Relaxed structures: Pnma NiSi(001) on I4/mmm Sr2ZnN2(001)

5 cells of NiSi(001) on 6 of Sr2ZnN2(001), with [120] along [2-10]; the film is strained by +3.2% and +0.9% in the plane and −3.0% along its normal. The learned potential PET-MAD placed the film on the substrate, for up to three pairs of terminations. DFT then relaxed up to 6 Å on each side of the interface, with the rest of the substrate held and the rest of the film rigid, and the same atoms of each slab alone.

The strained slab of Pnma NiSi(001) alone (50 Ni and 50 Si atoms), relaxed in r2SCAN+rVV10:
100
Lattice="3.8412 7.6824 0 -7.6824 7.6824 0 0 0 25.6" pbc="T T F"
Si -1.199 10.134 6.731
Si -3.435 14.843 6.777
Si -1.773 3.429 7.293
Ni -3.872 4.268 7.345
Si 1.387 5.154 7.342
Ni 2.097 7.278 7.343
Si -3.972 8.062 7.255
Ni -3.343 10.269 7.317
Ni -0.934 5.612 7.391
Ni -6.063 8.95 7.392
Ni 0.669 9.483 7.825
Ni -4.099 12.921 7.807
Ni -5.394 6.48 7.864
Ni -1.854 8.25 7.851
Ni 0.255 3.442 8.056
Si -0.621 1.321 8.291
Si -2.933 6.06 8.306
Si -5.175 10.759 8.388
Si -2.106 11.972 8.385
Si 0.132 7.336 8.464
Si 0.191 11.102 9.445
Si -0.568 5.014 9.549
Si 2.572 6.578 9.451
Si -5.95 8.065 9.479
Si -2.812 9.632 9.456
Ni -1.414 2.825 9.896
Ni 1.695 4.436 9.944
Ni -3.694 7.471 9.895
Ni -0.614 8.953 9.98
Ni -2.899 13.587 9.965
Ni -0.244 0.562 10.618
Ni -2.586 5.144 10.602
Ni 0.553 6.704 10.642
Ni -4.832 9.777 10.59
Ni -1.768 11.309 10.626
Si 0.574 2.77 11.125
Si -4.794 5.853 11.148
Si -1.746 7.352 11.15
Si -4.025 11.982 11.149
Si 1.353 8.914 11.151
Si -1.779 3.641 12.125
Si 1.294 5.178 12.125
Si -4.084 8.251 12.125
Si -1.011 9.787 12.125
Si -3.316 14.397 12.125
Ni -4.04 4.321 12.64
Ni -0.967 5.857 12.64
Ni 2.106 7.394 12.64
Ni -6.344 8.93 12.64
Ni -3.271 10.467 12.64
Ni 0.186 3.552 13.325
Ni -5.192 6.625 13.325
Ni -2.119 8.161 13.325
Ni 0.954 9.698 13.325
Ni -4.423 12.771 13.325
Si -0.627 1.337 13.84
Si -2.932 5.946 13.84
Si 0.141 7.482 13.84
Si -5.237 10.555 13.84
Si -2.164 12.092 13.84
Si -0.576 5.079 14.813
Si 2.497 6.615 14.813
Si -5.954 8.152 14.813
Si -2.881 9.688 14.813
Si 0.192 11.225 14.813
Ni -1.391 2.868 15.332
Ni 1.682 4.404 15.332
Ni -3.695 7.477 15.332
Ni -0.622 9.014 15.332
Ni -2.927 13.623 15.332
Ni -0.226 0.538 16.018
Ni -2.53 5.147 16.018
Ni 0.542 6.684 16.018
Ni -4.835 9.757 16.018
Ni -1.762 11.293 16.018
Si 0.602 2.722 16.451
Si -4.775 5.795 16.451
Si -1.702 7.332 16.451
Si 1.371 8.868 16.451
Si -4.007 11.941 16.451
Si -1.77 3.621 17.57
Si 1.303 5.158 17.57
Si -4.074 8.231 17.57
Si -1.001 9.767 17.57
Si -3.306 14.377 17.57
Ni -3.995 4.233 17.958
Ni -0.922 5.769 17.958
Ni 2.151 7.306 17.958
Ni -6.3 8.842 17.958
Ni -3.227 10.379 17.958
Ni 0.252 3.423 18.603
Ni -5.126 6.496 18.603
Ni -2.053 8.033 18.603
Ni 1.02 9.569 18.603
Ni -4.357 12.642 18.603
Si -0.633 1.35 18.824
Si -2.938 5.959 18.824
Si 0.135 7.496 18.824
Si -5.243 10.569 18.824
Si -2.17 12.105 18.824
